Relaxed structures: P-62m Pd2Si(10-10) on Imm2 Cu2GeTe3(101)

2 cells of Pd2Si(10-10) on 1 of Cu2GeTe3(101), with [1-213] along [11-1]; the film is strained by +4.1% and −2.5% in the plane and −0.8% along its normal. The learned potential PET-MAD placed the film on the substrate, for up to three pairs of terminations. DFT then relaxed up to 6 Å on each side of the interface, with the rest of the substrate held and the rest of the film rigid, and the same atoms of each slab alone.

The interface (8 Cu, 4 Ge, 36 Pd, 18 Si and 12 Te atoms), relaxed in r2SCAN+rVV10:
78
Lattice="7.2717 0 0 3.63 6.3009 0 0 0 43.2" pbc="T T F"
Te 7.251 0.052 7.51
Te 3.593 2.085 7.49
Te 7.313 4.241 7.483
Ge 4.849 4.207 8.301
Cu 4.845 0.038 8.39
Cu 8.465 2.137 8.385
Te 1.265 2.162 10.946
Te 8.396 6.283 10.95
Te 4.787 4.301 11.038
Ge 6.072 2.075 11.78
Cu 2.389 0.084 11.866
Cu 9.637 4.272 11.866
Te 2.481 0.112 14.404
Te 9.629 4.169 14.414
Te 5.964 2.233 14.508
Ge 7.268 0.01 15.184
Cu 7.238 4.315 15.212
Cu 3.573 2.168 15.411
Te 7.177 0.109 17.819
Te 7.226 4.247 17.805
Te 3.53 2.08 18.002
Cu 8.368 2.18 18.825
Cu 8.426 6.28 18.809
Ge 4.795 4.25 18.925
Pd 5.183 1.84 20.646
Pd 7.028 4.917 20.622
Si 9.339 5.723 20.942
Si 7.522 2.506 20.972
Pd 2.301 1.351 21.118
Pd 4.114 4.574 21.218
Pd 7.163 0.677 22.649
Si 3.837 2.575 22.64
Pd 8.982 3.814 22.584
Si 5.682 5.752 22.652
Pd 4.36 0.187 22.779
Pd 6.179 3.344 22.785
Pd 2.196 1.457 24.11
Pd 4.003 4.588 24.107
Si 7.466 2.593 24.581
Si 9.283 5.744 24.584
Pd 4.851 2.008 24.921
Pd 6.659 5.167 24.927
Pd 0.357 0.408 26.038
Pd 2.172 3.559 26.038
Si 2.897 1.038 26.37
Si 4.712 4.188 26.37
Pd 6.734 3.023 26.771
Pd 8.549 6.174 26.771
Si 6.544 1.032 28.229
Pd 1.61 1.775 28.23
Pd 4.382 2.268 28.229
Si 8.359 4.183 28.229
Pd 3.425 4.926 28.23
Pd 6.197 5.419 28.229
Pd 6.734 3.021 29.687
Pd 8.549 6.172 29.687
Si 2.899 1.038 30.09
Si 4.714 4.188 30.09
Pd 0.357 0.408 30.421
Pd 2.172 3.558 30.421
Pd 4.866 2.001 31.532
Pd 6.681 5.151 31.532
Si 7.486 2.598 31.876
Si 9.301 5.749 31.876
Pd 2.201 1.441 32.327
Pd 4.016 4.591 32.327
Pd 4.36 0.193 33.648
Pd 6.175 3.343 33.648
Pd 7.19 0.658 33.84
Si 3.857 2.585 33.826
Pd 9.005 3.808 33.84
Si 5.672 5.735 33.826
Pd 2.3 1.385 35.266
Pd 4.115 4.535 35.266
Si 7.518 2.571 35.515
Si 9.333 5.721 35.515
Pd 5.273 1.768 35.734
Pd 7.088 4.918 35.734

The strained slab of P-62m Pd2Si(10-10) alone (36 Pd and 18 Si atoms), relaxed in r2SCAN+rVV10:
54
Lattice="7.2717 0 0 3.63 6.3009 0 0 0 28.8" pbc="T T F"
Pd 5.255 1.761 6.884
Pd 7.07 4.911 6.884
Si 7.507 2.56 7.122
Si 9.322 5.71 7.122
Pd 2.273 1.388 7.346
Pd 4.089 4.539 7.346
Pd 7.162 0.664 8.774
Si 3.836 2.583 8.774
Pd 8.977 3.814 8.774
Si 5.651 5.734 8.774
Pd 4.346 0.191 8.972
Pd 6.162 3.341 8.972
Pd 2.166 1.449 10.286
Pd 3.981 4.6 10.286
Si 7.452 2.601 10.757
Si 9.267 5.752 10.757
Pd 4.824 2.014 11.085
Pd 6.639 5.165 11.085
Pd 0.331 0.411 12.208
Pd 2.146 3.562 12.208
Si 2.871 1.041 12.54
Si 4.686 4.191 12.54
Pd 6.709 3.026 12.942
Pd 8.524 6.177 12.942
Si 6.518 1.035 14.399
Pd 1.584 1.778 14.401
Pd 4.356 2.271 14.4
Si 8.333 4.186 14.399
Pd 3.399 4.929 14.401
Pd 6.171 5.422 14.4
Pd 6.708 3.024 15.858
Pd 8.523 6.175 15.858
Si 2.873 1.041 16.261
Si 4.688 4.191 16.261
Pd 0.331 0.411 16.592
Pd 2.146 3.561 16.592
Pd 4.84 2.003 17.702
Pd 6.655 5.154 17.702
Si 7.46 2.601 18.046
Si 9.275 5.752 18.046
Pd 2.175 1.444 18.498
Pd 3.99 4.594 18.498
Pd 4.334 0.196 19.819
Pd 6.149 3.346 19.819
Pd 7.164 0.661 20.01
Si 3.832 2.588 19.997
Pd 8.979 3.811 20.01
Si 5.646 5.738 19.997
Pd 2.274 1.388 21.436
Pd 4.089 4.538 21.436
Si 7.492 2.574 21.686
Si 9.307 5.724 21.686
Pd 5.247 1.771 21.905
Pd 7.062 4.921 21.905

The interface (8 Cu, 4 Ge, 36 Pd, 18 Si and 12 Te atoms), relaxed in r2SCAN+rVV10:
78
Lattice="7.2717 0 0 3.63 6.3009 0 0 0 43.2" pbc="T T F"
Te 7.313 4.241 7.549
Te 7.251 0.052 7.576
Te 3.593 2.085 7.556
Ge 4.849 4.207 8.367
Cu 4.845 0.038 8.456
Cu 8.465 2.137 8.451
Te 1.265 2.162 11.012
Te 8.396 6.283 11.015
Te 4.787 4.301 11.104
Ge 6.072 2.075 11.846
Cu 2.389 0.084 11.932
Cu 9.637 4.272 11.932
Te 2.471 0.046 14.458
Te 9.663 4.173 14.462
Te 6.048 2.181 14.562
Cu 3.628 2.127 15.293
Cu 7.287 4.279 15.279
Ge 3.655 6.263 15.411
Te 7.259 4.352 17.819
Te 3.536 2.142 17.881
Te 7.125 0.266 18.146
Ge 4.823 4.311 18.886
Cu 8.509 2.423 19.102
Cu 7.656 6.146 19.685
Pd 4.374 2.336 20.515
Pd 10.046 5.148 20.47
Si 2.3 1.149 20.917
Si 7.982 3.977 20.902
Pd 7.119 1.592 21.241
Pd 5.573 4.929 21.158
Pd 4.577 0.128 22.35
Pd 2.699 3.262 22.528
Si 5.178 2.582 22.719
Si 3.352 5.726 22.701
Pd 1.751 0.601 23.148
Pd 7.203 3.753 23.132
Pd 4.827 4.482 24.548
Pd 6.668 1.348 24.605
Pd 3.905 1.801 24.6
Si 1.556 2.594 24.615
Pd 9.317 5.023 24.598
Si 6.987 5.727 24.577
Pd 1.729 0.591 26.045
Pd 7.18 3.741 26.045
Si 5.162 2.574 26.449
Si 3.341 5.724 26.449
Pd 4.44 0.054 26.779
Pd 2.619 3.204 26.779
Pd 7.165 1.629 27.953
Pd 5.345 4.779 27.953
Si 2.435 0.999 28.285
Si 7.886 4.149 28.285
Pd 4.455 2.164 28.686
Pd 9.906 5.314 28.686
Pd 1.149 0.261 30.146
Si 6.081 1.004 30.144
Pd 2.101 2.919 30.144
Pd 6.6 3.412 30.146
Si 4.261 4.155 30.144
Pd 7.552 6.069 30.144
Pd 4.465 2.175 31.615
Pd 9.916 5.326 31.615
Si 2.432 0.992 31.987
Si 7.883 4.142 31.987
Pd 7.223 1.666 32.278
Pd 5.402 4.817 32.278
Pd 4.345 0.002 33.444
Pd 2.524 3.152 33.444
Si 5.048 2.504 33.881
Si 10.499 5.654 33.881
Pd 1.656 0.547 34.227
Pd 7.107 3.698 34.227
Pd 6.498 1.243 35.312
Pd 4.677 4.394 35.312
Si 8.686 2.509 35.606
Si 6.865 5.659 35.606
Pd 3.686 1.72 35.705
Pd 9.137 4.871 35.705

The strained slab of P-62m Pd2Si(10-10) alone (36 Pd and 18 Si atoms), relaxed in r2SCAN+rVV10:
54
Lattice="7.2717 0 0 3.63 6.3009 0 0 0 28.8" pbc="T T F"
Pd 4.463 2.509 6.827
Pd 10.222 5.133 6.827
Si 2.516 1.19 7.212
Si 8.107 4.104 7.212
Pd 5.878 5.074 7.324
Pd 7.32 1.708 7.463
Pd 4.56 0.111 8.588
Pd 2.667 3.22 8.78
Si 5.246 2.529 8.966
Si 3.354 5.801 8.966
Pd 1.766 0.59 9.418
Pd 7.21 3.753 9.418
Pd 4.854 4.484 10.841
Si 7.021 5.737 10.831
Pd 6.702 1.35 10.885
Pd 3.944 1.813 10.853
Si 1.587 2.596 10.881
Pd 9.358 5.028 10.853
Pd 1.769 0.601 12.306
Pd 7.22 3.751 12.306
Si 5.202 2.584 12.71
Si 3.381 5.734 12.71
Pd 4.48 0.064 13.041
Pd 2.659 3.214 13.041
Pd 7.206 1.639 14.214
Pd 5.385 4.789 14.214
Si 2.475 1.009 14.546
Si 7.926 4.159 14.546
Pd 4.495 2.174 14.948
Pd 9.946 5.324 14.948
Pd 1.19 0.271 16.407
Si 6.122 1.014 16.405
Pd 2.142 2.929 16.406
Pd 6.641 3.422 16.407
Si 4.301 4.165 16.405
Pd 7.592 6.079 16.406
Pd 4.505 2.185 17.876
Pd 9.956 5.336 17.876
Si 2.473 1.002 18.248
Si 7.924 4.152 18.248
Pd 7.263 1.676 18.539
Pd 5.442 4.827 18.539
Pd 4.385 0.012 19.705
Pd 2.565 3.162 19.705
Si 5.088 2.514 20.142
Si 3.268 5.664 20.142
Pd 1.696 0.557 20.488
Pd 7.147 3.708 20.488
Pd 6.539 1.253 21.574
Pd 4.718 4.404 21.574
Si 1.455 2.519 21.867
Si 6.906 5.669 21.867
Pd 3.726 1.73 21.967
Pd 9.177 4.881 21.967

The interface (8 Cu, 4 Ge, 36 Pd, 18 Si and 12 Te atoms), relaxed in r2SCAN+rVV10:
78
Lattice="7.2717 0 0 3.63 6.3009 0 0 0 43.2" pbc="T T F"
Te 7.251 0.052 7.394
Te 3.593 2.085 7.374
Te 7.313 4.241 7.367
Ge 4.849 4.207 8.185
Cu 4.845 0.038 8.274
Cu 8.465 2.137 8.269
Te 1.265 2.162 10.83
Te 8.396 6.283 10.834
Te 4.787 4.301 10.922
Cu 2.389 0.084 11.75
Ge 6.072 2.075 11.664
Cu 9.637 4.272 11.75
Te 2.486 0.009 14.298
Te 9.579 4.168 14.284
Te 5.997 2.196 14.4
Cu 3.558 2.148 15.111
Ge 3.636 6.259 15.095
Cu 7.242 4.245 15.267
Te 7.253 0.043 17.739
Te 3.594 2.094 17.695
Te 7.336 4.212 17.853
Cu 4.833 0.068 18.64
Cu 1.234 2.097 18.715
Ge 4.845 4.146 18.865
Pd 3.052 2.785 20.585
Pd 6.718 2.782 20.606
Si 4.912 1.134 20.73
Si 1.253 1.085 20.826
Pd 8.526 4.961 20.937
Pd 4.872 4.934 21.168
Pd 3.111 0.408 22.166
Pd 6.67 0.399 22.193
Si 2.969 4.29 22.527
Si 6.792 4.313 22.535
Pd 4.891 2.478 22.872
Pd 8.52 2.467 22.883
Pd 4.894 5.685 24.073
Pd 8.51 5.684 24.111
Si 3.096 1.241 24.41
Si 6.678 1.244 24.42
Pd 3.073 3.576 24.786
Pd 6.702 3.575 24.787
Pd 1.246 1.909 26.252
Pd 4.882 1.909 26.252
Si 4.889 4.399 26.252
Si 8.525 4.399 26.252
Pd 6.7 6.055 26.253
Pd 10.336 6.055 26.253
Pd 3.072 3.571 27.71
Pd 6.708 3.571 27.71
Si 3.075 1.238 28.113
Si 6.711 1.238 28.113
Pd 4.89 5.651 28.444
Pd 8.526 5.651 28.444
Pd 4.893 2.501 29.618
Pd 8.529 2.501 29.618
Si 3.071 4.387 29.95
Si 6.707 4.387 29.95
Pd 3.077 0.42 30.351
Pd 6.713 0.42 30.351
Pd 4.889 5.021 31.725
Pd 8.524 5.021 31.725
Si 1.259 1.247 31.781
Si 4.895 1.247 31.781
Pd 3.075 2.897 31.834
Pd 6.71 2.897 31.834
Pd 3.076 0.361 33.179
Pd 6.712 0.361 33.179
Si 3.086 4.357 33.71
Si 6.721 4.357 33.71
Pd 4.895 2.409 34.027
Pd 8.531 2.409 34.027
Pd 4.887 5.825 35.133
Pd 8.523 5.825 35.133
Si 3.08 1.238 35.414
Si 6.716 1.238 35.414
Pd 3.075 3.596 35.854
Pd 6.711 3.596 35.854

The strained slab of P-62m Pd2Si(10-10) alone (36 Pd and 18 Si atoms), relaxed in r2SCAN+rVV10:
54
Lattice="7.2717 0 0 3.63 6.3009 0 0 0 28.8" pbc="T T F"
Pd 3.077 2.656 6.783
Pd 6.713 2.656 6.783
Si 1.263 1.061 6.922
Si 4.899 1.061 6.922
Pd 4.893 4.863 7.214
Pd 8.529 4.863 7.214
Pd 3.081 0.313 8.284
Pd 6.716 0.313 8.284
Si 3.076 4.213 8.629
Si 6.712 4.213 8.629
Pd 4.897 2.35 9.052
Pd 8.533 2.35 9.052
Pd 4.894 5.681 10.237
Pd 8.53 5.681 10.237
Si 3.082 1.197 10.532
Si 6.718 1.197 10.532
Pd 3.08 3.549 10.9
Pd 6.716 3.549 10.9
Pd 1.256 1.878 12.379
Pd 4.891 1.878 12.379
Si 4.899 4.368 12.379
Si 8.535 4.368 12.379
Pd 6.71 6.024 12.381
Pd 10.346 6.024 12.381
Pd 3.082 3.54 13.837
Pd 6.718 3.54 13.837
Si 3.085 1.207 14.241
Si 6.721 1.207 14.241
Pd 4.9 5.62 14.572
Pd 8.536 5.62 14.572
Pd 4.903 2.47 15.745
Pd 8.539 2.47 15.745
Si 3.081 4.356 16.077
Si 6.717 4.356 16.077
Pd 3.087 0.389 16.478
Pd 6.723 0.389 16.478
Si 1.269 1.216 17.909
Si 4.905 1.216 17.909
Pd 4.899 4.989 17.853
Pd 8.534 4.989 17.853
Pd 3.084 2.866 17.962
Pd 6.72 2.866 17.962
Pd 3.086 0.33 19.306
Pd 6.722 0.33 19.306
Si 3.095 4.326 19.837
Si 6.731 4.326 19.837
Pd 4.905 2.378 20.154
Pd 8.541 2.378 20.154
Pd 4.897 5.794 21.26
Pd 8.533 5.794 21.26
Si 3.09 1.206 21.542
Si 6.726 1.206 21.542
Pd 3.085 3.565 21.981
Pd 6.721 3.565 21.981
